Relaxed crystal structures

Pd3InSi4 (R-3m), relaxed in r2SCAN:
{"group": "R-3m", "cell": {"a": 3.044, "c": 46.113}, "sites": [["Pd", "3a", 0, 0, 0], ["Pd", "6c", 0, 0, 0.1166], ["In", "3b", 0, 0, 0.5], ["Si", "6c", 0, 0, 0.2938], ["Si", "6c", 0, 0, 0.413]]}

Pd3InSi4 (P6/mmm), relaxed in r2SCAN:
{"group": "P6/mmm", "cell": {"a": 5.619, "c": 5.925}, "sites": [["Pd", "3f", 0.5, 0, 0], ["In", "1a", 0, 0, 0], ["Si", "4h", "1/3", "2/3", 0.3065]]}

Pd3InSi4 (P-62m), relaxed in r2SCAN:
{"group": "P-62m", "cell": {"a": 6.617, "c": 36.602}, "sites": [["Si", "6i", 0.666, 0, 0.0325], ["Si", "6i", 0.3322, 0, 0.0541], ["Si", "6i", 0.3286, 0, 0.1189], ["Si", "2e", 0, 0, 0.1442], ["Si", "4h", "1/3", "2/3", 0.1395], ["Pd", "6i", 0.2563, 0, 0.197], ["Si", "4h", "1/3", "2/3", 0.2042], ["Pd", "6i", 0.604, 0, 0.244], ["Si", "2e", 0, 0, 0.2427], ["Pd", "6i", 0.2638, 0, 0.2902], ["Si", "4h", "1/3", "2/3", 0.2893], ["Pd", "6i", 0.6121, 0, 0.3361], ["Si", "2e", 0, 0, 0.3384], ["Pd", "6i", 0.2655, 0, 0.3861], ["Si", "4h", "1/3", "2/3", 0.3742], ["In", "6i", 0.5848, 0, 0.4345], ["In", "2e", 0, 0, 0.4585], ["In", "2d", "1/3", "2/3", 0.5]]}

Pd3InSi4 (Imm2), relaxed in r2SCAN:
{"group": "Imm2", "cell": {"a": 3.923, "b": 3.922, "c": 190.722}, "sites": [["Si", "2a", 0, 0, 0], ["Si", "2b", 0, 0.5, 0.5071], ["Si", "2a", 0, 0, 0.5141], ["Si", "2b", 0, 0.5, 0.0211], ["Si", "2a", 0, 0, 0.0281], ["Si", "2b", 0, 0.5, 0.5352], ["Si", "2a", 0, 0, 0.5422], ["Si", "2b", 0, 0.5, 0.0492], ["Si", "2a", 0, 0, 0.0563], ["Si", "2b", 0, 0.5, 0.5633], ["Si", "2a", 0, 0, 0.5703], ["Si", "2b", 0, 0.5, 0.0774], ["Si", "2a", 0, 0, 0.0844], ["Si", "2b", 0, 0.5, 0.5914], ["Si", "2a", 0, 0, 0.5985], ["Si", "2b", 0, 0.5, 0.1055], ["Si", "2a", 0, 0, 0.1125], ["Si", "2b", 0, 0.5, 0.6196], ["Si", "2a", 0, 0, 0.6266], ["Si", "2b", 0, 0.5, 0.1336], ["Si", "2a", 0, 0, 0.1407], ["Si", "2b", 0, 0.5, 0.6477], ["Si", "2a", 0, 0, 0.6548], ["Si", "2b", 0, 0.5, 0.1618], ["Si", "2a", 0, 0, 0.1688], ["Si", "2b", 0, 0.5, 0.6758], ["Si", "2a", 0, 0, 0.6829], ["Pd", "2b", 0, 0.5, 0.1907], ["Pd", "2b", 0, 0.5, 0.6908], ["Pd", "2b", 0, 0.5, 0.2063], ["Pd", "2b", 0, 0.5, 0.7062], ["Pd", "2b", 0, 0.5, 0.2217], ["Pd", "2b", 0, 0.5, 0.7216], ["Pd", "2b", 0, 0.5, 0.2372], ["Pd", "2b", 0, 0.5, 0.7372], ["Pd", "2b", 0, 0.5, 0.2529], ["Pd", "2b", 0, 0.5, 0.7528], ["Pd", "2b", 0, 0.5, 0.2684], ["Pd", "2b", 0, 0.5, 0.7684], ["Pd", "2b", 0, 0.5, 0.2838], ["Pd", "2b", 0, 0.5, 0.7838], ["Pd", "2b", 0, 0.5, 0.299], ["Pd", "2b", 0, 0.5, 0.799], ["Si", "2a", 0, 0, 0.1984], ["Si", "2a", 0, 0, 0.7139], ["Si", "2a", 0, 0, 0.2295], ["Si", "2a", 0, 0, 0.745], ["Si", "2a", 0, 0, 0.2606], ["Si", "2a", 0, 0, 0.7762], ["Si", "2a", 0, 0, 0.2918], ["In", "2a", 0, 0, 0.8093], ["In", "2a", 0, 0, 0.3179], ["In", "2a", 0, 0, 0.827], ["In", "2a", 0, 0, 0.3358], ["In", "2a", 0, 0, 0.8448], ["In", "2a", 0, 0, 0.3537], ["In", "2a", 0, 0, 0.8627], ["In", "2a", 0, 0, 0.3715], ["In", "2a", 0, 0, 0.8806], ["In", "2a", 0, 0, 0.3892], ["Pd", "2b", 0, 0.5, 0.3994], ["Pd", "2b", 0, 0.5, 0.8994], ["Pd", "2b", 0, 0.5, 0.4147], ["Pd", "2b", 0, 0.5, 0.9146], ["Pd", "2b", 0, 0.5, 0.4301], ["Pd", "2b", 0, 0.5, 0.9301], ["Pd", "2b", 0, 0.5, 0.4457], ["Pd", "2b", 0, 0.5, 0.9456], ["Pd", "2b", 0, 0.5, 0.4612], ["Pd", "2b", 0, 0.5, 0.9612], ["Pd", "2b", 0, 0.5, 0.4767], ["Pd", "2b", 0, 0.5, 0.9766], ["Pd", "2b", 0, 0.5, 0.4921], ["Pd", "2b", 0, 0.5, 0.9922], ["Si", "2a", 0, 0, 0.9067], ["Si", "2a", 0, 0, 0.4223], ["Si", "2a", 0, 0, 0.9379], ["Si", "2a", 0, 0, 0.4534], ["Si", "2a", 0, 0, 0.9689], ["Si", "2a", 0, 0, 0.4845]]}

Pd3InSi4 (P21/m), relaxed in r2SCAN:
{"group": "P2_1/m", "cell": {"a": 5.557, "b": 3.69, "c": 28.291, "beta": 98.02}, "sites": [["Si", "2e", 0.218, 0.25, 0.0199], ["Pd", "2e", 0.5143, 0.75, 0.0404], ["Pd", "2e", 0.0364, 0.75, 0.0586], ["In", "2e", 0.7725, 0.25, 0.1029], ["In", "2e", 0.3855, 0.75, 0.1369], ["Pd", "2e", 0.1221, 0.25, 0.1811], ["Pd", "2e", 0.645, 0.25, 0.1993], ["Si", "2e", 0.9398, 0.75, 0.2218], ["Si", "2e", 0.3693, 0.25, 0.2592], ["Pd", "2e", 0.6563, 0.75, 0.2805], ["Pd", "2e", 0.1799, 0.75, 0.2998], ["Si", "2e", 0.5541, 0.75, 0.3605], ["Si", "2e", 0.2849, 0.25, 0.3641], ["Si", "2e", 0.8285, 0.75, 0.4317], ["Si", "2e", 0.0818, 0.25, 0.4312], ["Si", "2e", 0.6271, 0.75, 0.4996]]}

Pd3InSi4 (C2/m), relaxed in r2SCAN:
{"group": "C2/m", "cell": {"a": 52.911, "b": 3.66, "c": 5.622, "beta": 91.76}, "sites": [["Si", "4i", -0.2405, 0.5, 0.7002], ["Pd", "4i", -0.2289, 0, 0.9922], ["Pd", "4i", -0.2178, 0, 0.5111], ["In", "4i", -0.1971, 0.5, 0.2112], ["In", "4i", -0.1774, 0, 0.825], ["Pd", "4i", -0.1574, 0.5, 0.5228], ["Pd", "4i", -0.144, 0.5, 0.0433], ["Si", "4i", -0.1346, 0, 0.3408], ["Si", "4i", -0.1166, 0.5, 0.7179], ["Pd", "4i", -0.101, 0, 0.0461], ["Pd", "4i", -0.0904, 0, 0.5514], ["Si", "4i", -0.0777, 0.5, 0.2274], ["Si", "4i", -0.0571, 0, 0.8877], ["Si", "4i", -0.0541, 0.5, 0.6043], ["Si", "4i", -0.0183, 0, 0.1168], ["Si", "4i", -0.0181, 0.5, 0.3729]]}

Pd3InSi4 (C2/m), relaxed in r2SCAN:
{"group": "C2/m", "cell": {"a": 135.91, "b": 3.677, "c": 5.588, "beta": 89.41}, "sites": [["In", "4i", -0.2465, 0.5, 0.2928], ["Pd", "4i", -0.2374, 0, 0.9952], ["Pd", "4i", -0.2337, 0, 0.5045], ["Si", "4i", -0.2293, 0.5, 0.7853], ["Si", "4i", -0.2213, 0, 0.1911], ["Pd", "4i", -0.217, 0.5, 0.4715], ["Pd", "4i", -0.2132, 0.5, 0.9811], ["In", "4i", -0.2042, 0, 0.683], ["In", "4i", -0.1971, 0.5, 0.2699], ["Pd", "4i", -0.1881, 0, 0.972], ["Pd", "4i", -0.1843, 0, 0.4816], ["Si", "4i", -0.1798, 0.5, 0.7656], ["Si", "4i", -0.172, 0, 0.1667], ["Pd", "4i", -0.1678, 0.5, 0.4487], ["Pd", "4i", -0.1636, 0.5, 0.9607], ["In", "4i", -0.1551, 0, 0.6556], ["In", "4i", -0.1477, 0.5, 0.2574], ["Pd", "4i", -0.1396, 0, 0.9506], ["Pd", "4i", -0.1348, 0, 0.4631], ["Si", "4i", -0.1308, 0.5, 0.7574], ["Si", "4i", -0.1234, 0, 0.1312], ["Pd", "4i", -0.1181, 0.5, 0.4452], ["Pd", "4i", -0.1139, 0.5, 0.9447], ["Si", "4i", -0.1078, 0, 0.6206], ["Si", "4i", -0.1013, 0.5, 0.2585], ["Pd", "4i", -0.0978, 0, 0.9683], ["Pd", "4i", -0.0914, 0, 0.4326], ["Pd", "4i", -0.0847, 0.5, 0.7829], ["Si", "4i", -0.0798, 0, 0.0704], ["Si", "4i", -0.0782, 0.5, 0.3835], ["Si", "4i", -0.0637, 0, 0.8921], ["Si", "4i", -0.0639, 0.5, 0.6316], ["Si", "4i", -0.0496, 0, 0.1351], ["Si", "4i", -0.0495, 0.5, 0.3908], ["Si", "4i", -0.0354, 0, 0.8867], ["Si", "4i", -0.0354, 0.5, 0.6309], ["Si", "4i", -0.0213, 0, 0.1275], ["Si", "4i", -0.0212, 0.5, 0.3834], ["Si", "4i", -0.0071, 0, 0.8798], ["Si", "4i", -0.0071, 0.5, 0.6238]]}

Pd3InSi4 (Cm), relaxed in r2SCAN:
{"group": "Cm", "cell": {"a": 134.349, "b": 3.653, "c": 5.604, "beta": 90.19}, "sites": [["In", "2a", 0.0036, 0.5, 0.295], ["Pd", "2a", 0.0128, 0, -0.0007], ["Pd", "2a", 0.0166, 0, 0.5105], ["Si", "2a", 0.0212, 0.5, 0.794], ["Si", "2a", 0.0291, 0, 0.2004], ["Pd", "2a", 0.0336, 0.5, 0.4836], ["Pd", "2a", 0.0375, 0.5, -0.0049], ["In", "2a", 0.0466, 0, 0.6991], ["In", "2a", 0.0537, 0.5, 0.2895], ["Pd", "2a", 0.0628, 0, -0.0063], ["Pd", "2a", 0.0667, 0, 0.5052], ["Si", "2a", 0.0714, 0.5, 0.7914], ["Si", "2a", 0.0791, 0, 0.1939], ["Pd", "2a", 0.0835, 0.5, 0.4785], ["Pd", "2a", 0.0878, 0.5, -0.0076], ["In", "2a", 0.0963, 0, 0.6896], ["In", "2a", 0.1038, 0.5, 0.293], ["Pd", "2a", 0.1122, 0, -0.0112], ["Pd", "2a", 0.117, 0, 0.5015], ["Si", "2a", 0.1209, 0.5, 0.7971], ["Si", "2a", 0.1285, 0, 0.1747], ["Pd", "2a", 0.1337, 0.5, 0.4909], ["Pd", "2a", 0.1386, 0.5, -0.008], ["Si", "2a", 0.1433, 0, 0.6735], ["Si", "2a", 0.1507, 0.5, 0.315], ["Pd", "2a", 0.1556, 0, -0.0046], ["Pd", "2a", 0.1608, 0, 0.4964], ["Si", "2a", 0.1656, 0.5, 0.8191], ["Si", "2a", 0.1724, 0, 0.1696], ["Pd", "2a", 0.1778, 0.5, 0.4994], ["Pd", "2a", 0.1829, 0.5, 0.0003], ["Si", "2a", 0.1878, 0, 0.6635], ["Si", "2a", 0.1954, 0.5, 0.3371], ["Si", "2a", 0.1969, 0, 0.0457], ["Si", "2a", 0.2107, 0.5, 0.5509], ["Si", "2a", 0.2111, 0, 0.8086], ["Si", "2a", 0.2251, 0.5, 0.3081], ["Si", "2a", 0.2254, 0, 0.0529], ["Si", "2a", 0.2394, 0.5, 0.5541], ["Si", "2a", 0.2397, 0, 0.8102], ["Si", "2a", 0.2538, 0.5, 0.3115], ["Si", "2a", 0.254, 0, 0.0551], ["Si", "2a", 0.2681, 0.5, 0.5562], ["Si", "2a", 0.2683, 0, 0.8127], ["Si", "2a", 0.2824, 0.5, 0.3137], ["Si", "2a", 0.2826, 0, 0.0576], ["Si", "2a", 0.2966, 0.5, 0.5587], ["Si", "2a", 0.297, 0, 0.814], ["Si", "2a", 0.3109, 0.5, 0.3171], ["Si", "2a", 0.3113, 0, 0.0592], ["In", "2a", -0.0035, 0, 0.7057], ["Pd", "2a", -0.0126, 0.5, 0.0014], ["Pd", "2a", -0.0165, 0.5, 0.4903], ["Si", "2a", -0.021, 0, 0.2072], ["Si", "2a", -0.0289, 0.5, 0.8002], ["Pd", "2a", -0.0334, 0, 0.5171], ["Pd", "2a", -0.0373, 0, 0.0059], ["In", "2a", -0.0465, 0.5, 0.3017], ["In", "2a", -0.0535, 0, 0.7119], ["Pd", "2a", -0.0627, 0.5, 0.0074], ["Pd", "2a", -0.0666, 0.5, 0.4963], ["Si", "2a", -0.0711, 0, 0.2114], ["Si", "2a", -0.079, 0.5, 0.8069], ["Pd", "2a", -0.0834, 0, 0.523], ["Pd", "2a", -0.0876, 0, 0.0099], ["In", "2a", -0.0963, 0.5, 0.3115], ["In", "2a", -0.1036, 0, 0.7106], ["Pd", "2a", -0.1122, 0.5, 0.0137], ["Pd", "2a", -0.1168, 0.5, 0.5016], ["Si", "2a", -0.1207, 0, 0.208], ["Si", "2a", -0.1285, 0.5, 0.8268], ["Pd", "2a", -0.1336, 0, 0.5138], ["Pd", "2a", -0.1385, 0, 0.0124], ["Si", "2a", -0.1435, 0.5, 0.3338], ["Si", "2a", -0.1503, 0, 0.6867], ["Pd", "2a", -0.1557, 0.5, 0.0134], ["Pd", "2a", -0.1609, 0.5, 0.5141], ["Si", "2a", -0.1657, 0, 0.1767], ["Si", "2a", -0.1733, 0.5, 0.8496], ["Si", "2a", -0.1748, 0, 0.556]]}

Pd2InSi (P21/m), relaxed in r2SCAN:
{"group": "P2_1/m", "cell": {"a": 5.805, "b": 3.465, "c": 6.81, "beta": 90.35}, "sites": [["Pd", "2e", -0.0031, 0.25, 0.2509], ["Pd", "2e", 0.5124, 0.25, 0.3307], ["Si", "2e", 0.2038, 0.25, 0.569], ["In", "2e", 0.7047, 0.25, 0.9365]]}

Pd3InSi4 (P21/m), relaxed in r2SCAN:
{"group": "P2_1/m", "cell": {"a": 5.576, "b": 3.542, "c": 27.944, "beta": 91.01}, "sites": [["Si", "2e", 0.179, 0.25, 0.0167], ["Pd", "2e", 0.502, 0.75, 0.0418], ["Pd", "2e", 0.0042, 0.75, 0.0664], ["Si", "2e", 0.6861, 0.25, 0.0919], ["Si", "2e", 0.3315, 0.75, 0.1255], ["Pd", "2e", 0.0156, 0.25, 0.1493], ["Pd", "2e", 0.5203, 0.25, 0.1749], ["Si", "2e", 0.832, 0.75, 0.2004], ["Si", "2e", 0.2129, 0.25, 0.2354], ["Pd", "2e", 0.5153, 0.75, 0.2601], ["Pd", "2e", 0.0194, 0.75, 0.278], ["In", "2e", 0.7609, 0.25, 0.3323], ["In", "2e", 0.3252, 0.75, 0.3535], ["Si", "2e", 0.8594, 0.25, 0.4269], ["Si", "2e", 0.1204, 0.75, 0.4359], ["Si", "2e", 0.6309, 0.25, 0.4962]]}

Pd3InSi4 (Pm), relaxed in r2SCAN:
{"group": "Pm", "cell": {"a": 5.592, "b": 3.613, "c": 68.581, "beta": 92.45}, "sites": [["In", "1b", 0.299, 0.5, 0.007], ["Pd", "1a", 0.0115, 0, 0.0253], ["Pd", "1a", 0.526, 0, 0.0331], ["Si", "1b", 0.8173, 0.5, 0.0424], ["Si", "1a", 0.2255, 0, 0.0573], ["Pd", "1b", 0.5162, 0.5, 0.0664], ["Pd", "1b", 0.0325, 0.5, 0.0746], ["In", "1a", 0.7393, 0, 0.0921], ["In", "1b", 0.3462, 0.5, 0.1063], ["Pd", "1a", 0.051, 0, 0.1232], ["Pd", "1a", 0.5676, 0, 0.1326], ["Si", "1b", 0.8679, 0.5, 0.1407], ["Si", "1a", 0.2519, 0, 0.1553], ["Pd", "1b", 0.5717, 0.5, 0.1658], ["Pd", "1b", 0.0782, 0.5, 0.1753], ["Si", "1a", 0.7633, 0, 0.1852], ["Si", "1b", 0.4127, 0.5, 0.1993], ["Pd", "1a", 0.0982, 0, 0.2089], ["Pd", "1a", 0.6033, 0, 0.2192], ["Si", "1b", 0.9287, 0.5, 0.2287], ["Si", "1a", 0.2925, 0, 0.2429], ["Pd", "1b", 0.6188, 0.5, 0.2527], ["Pd", "1b", 0.1239, 0.5, 0.2624], ["Si", "1a", 0.8088, 0, 0.2724], ["Si", "1b", 0.457, 0.5, 0.2866], ["Pd", "1a", 0.1439, 0, 0.2958], ["Pd", "1a", 0.6518, 0, 0.3062], ["Si", "1b", 0.9645, 0.5, 0.316], ["Si", "1a", 0.3538, 0, 0.3309], ["Pd", "1b", 0.6583, 0.5, 0.3404], ["Pd", "1b", 0.1645, 0.5, 0.3475], ["In", "1a", 0.9177, 0, 0.3696], ["In", "1b", 0.4872, 0.5, 0.3778], ["Si", "1a", 0.0344, 0, 0.4084], ["Si", "1b", 0.2914, 0.5, 0.411], ["Si", "1a", 0.812, 0, 0.4369], ["Si", "1b", 0.5543, 0.5, 0.4382], ["Si", "1a", 0.0668, 0, 0.4653], ["Si", "1b", 0.3271, 0.5, 0.466], ["Si", "1a", 0.842, 0, 0.4937], ["Si", "1b", 0.5824, 0.5, 0.4941], ["Si", "1a", 0.097, 0, 0.5221], ["Si", "1b", 0.3566, 0.5, 0.5221], ["Si", "1a", 0.8719, 0, 0.5505], ["Si", "1b", 0.612, 0.5, 0.5502], ["Si", "1a", 0.1265, 0, 0.5789], ["Si", "1b", 0.3861, 0.5, 0.5782], ["Si", "1a", 0.9017, 0, 0.6074], ["Si", "1b", 0.6425, 0.5, 0.6061], ["In", "1a", 0.7011, 0, 0.9935], ["Pd", "1b", 0.9887, 0.5, 0.9752], ["Pd", "1b", 0.4742, 0.5, 0.9675], ["Si", "1a", 0.1827, 0, 0.9581], ["Si", "1b", 0.7743, 0.5, 0.9432], ["Pd", "1a", 0.4836, 0, 0.9341], ["Pd", "1a", 0.9672, 0, 0.9259], ["In", "1b", 0.2603, 0.5, 0.9084], ["In", "1a", 0.6535, 0, 0.8943], ["Pd", "1b", 0.9485, 0.5, 0.8772], ["Pd", "1b", 0.4321, 0.5, 0.868], ["Si", "1a", 0.1318, 0, 0.8598], ["Si", "1b", 0.7473, 0.5, 0.8451], ["Pd", "1a", 0.4276, 0, 0.8348], ["Pd", "1a", 0.9213, 0, 0.8252], ["Si", "1b", 0.2362, 0.5, 0.8153], ["Si", "1a", 0.5871, 0, 0.8012], ["Pd", "1b", 0.901, 0.5, 0.7915], ["Pd", "1b", 0.3962, 0.5, 0.7816], ["Si", "1a", 0.0717, 0, 0.7718], ["Si", "1b", 0.7053, 0.5, 0.7576], ["Pd", "1a", 0.3816, 0, 0.7483], ["Pd", "1a", 0.8787, 0, 0.738], ["Si", "1b", 0.1817, 0.5, 0.7282], ["Si", "1a", 0.5545, 0, 0.7133], ["Pd", "1b", 0.8495, 0.5, 0.7038], ["Pd", "1b", 0.3484, 0.5, 0.6967], ["In", "1a", 0.0779, 0, 0.6746], ["In", "1b", 0.6396, 0.5, 0.6664], ["Si", "1a", 0.1537, 0, 0.6358], ["Si", "1b", 0.408, 0.5, 0.6332]]}

Pd3InSi4 (P-1), relaxed in r2SCAN:
{"group": "P-1", "cell": {"a": 6.701, "b": 6.617, "c": 28.892, "alpha": 94.91, "beta": 84.65, "gamma": 120.48}, "sites": [["Si", "2i", 0.2098, 0.1814, 0.0147], ["Si", "2i", 0.7097, 0.1807, 0.0148], ["Pd", "2i", 0.6128, 0.5073, 0.0414], ["Pd", "2i", 0.1111, 0.5081, 0.0415], ["Pd", "2i", 0.3545, 0.0124, 0.0662], ["Pd", "2i", 0.855, 0.0125, 0.0663], ["Si", "2i", 0.4376, 0.6999, 0.0928], ["Si", "2i", 0.9372, 0.7002, 0.0932], ["Si", "2i", 0.4973, 0.3473, 0.1226], ["Si", "2i", 0.0016, 0.3478, 0.1226], ["Pd", "2i", 0.0839, 0.0379, 0.1493], ["Pd", "2i", 0.5804, 0.0317, 0.1498], ["Pd", "2i", 0.3296, 0.5485, 0.1737], ["Pd", "2i", 0.8246, 0.537, 0.1712], ["Si", "2i", 0.7308, 0.8644, 0.2029], ["Si", "2i", 0.2206, 0.8651, 0.2031], ["Si", "2i", 0.1623, 0.2585, 0.2306], ["Si", "2i", 0.6417, 0.2206, 0.2318], ["Pd", "2i", 0.5703, 0.5463, 0.2551], ["Pd", "2i", 0.02, 0.5467, 0.2552], ["Pd", "2i", 0.2736, 0.0662, 0.2805], ["Pd", "2i", 0.8186, 0.0673, 0.2799], ["In", "2i", 0.379, 0.7613, 0.3129], ["In", "2i", 0.868, 0.7696, 0.3352], ["In", "2i", 0.6248, 0.265, 0.344], ["In", "2i", 0.1401, 0.3023, 0.3475], ["Si", "2i", 0.8496, 0.8193, 0.4292], ["Si", "2i", 0.5318, 0.16, 0.4321], ["Si", "2i", 0.1823, 0.4741, 0.4337], ["Si", "2i", 0.1798, 0.8262, 0.4536], ["Si", "2i", 0.5139, 0.4913, 0.4594], ["Si", "2i", 0.8409, 0.1533, 0.4632]]}

Pd3InSi4 (C2/m), relaxed in r2SCAN:
{"group": "C2/m", "cell": {"a": 54.69, "b": 3.636, "c": 5.594, "beta": 89.86}, "sites": [["Pd", "4i", 0.0999, 0, 0.5004], ["Pd", "4i", 0.1172, 0, 0.021], ["Pd", "4i", 0.2083, 0, 0.5109], ["Pd", "4i", 0.2209, 0, 0.9957], ["Pd", "4i", 0.3335, 0, 0.5017], ["Pd", "4i", 0.3426, 0, 0.0002], ["In", "4i", 0.2595, 0, 0.6948], ["In", "4i", 0.4156, 0, 0.1741], ["Si", "4i", 0.0183, 0, 0.6168], ["Si", "4i", 0.0557, 0, 0.3888], ["Si", "4i", 0.1416, 0, 0.6722], ["Si", "4i", 0.1803, 0, 0.1827], ["Si", "4i", 0.3013, 0, 0.1954], ["Si", "4i", 0.3762, 0, 0.6854], ["Si", "4i", 0.45, 0, 0.8597], ["Si", "4i", 0.4827, 0, 0.1219]]}
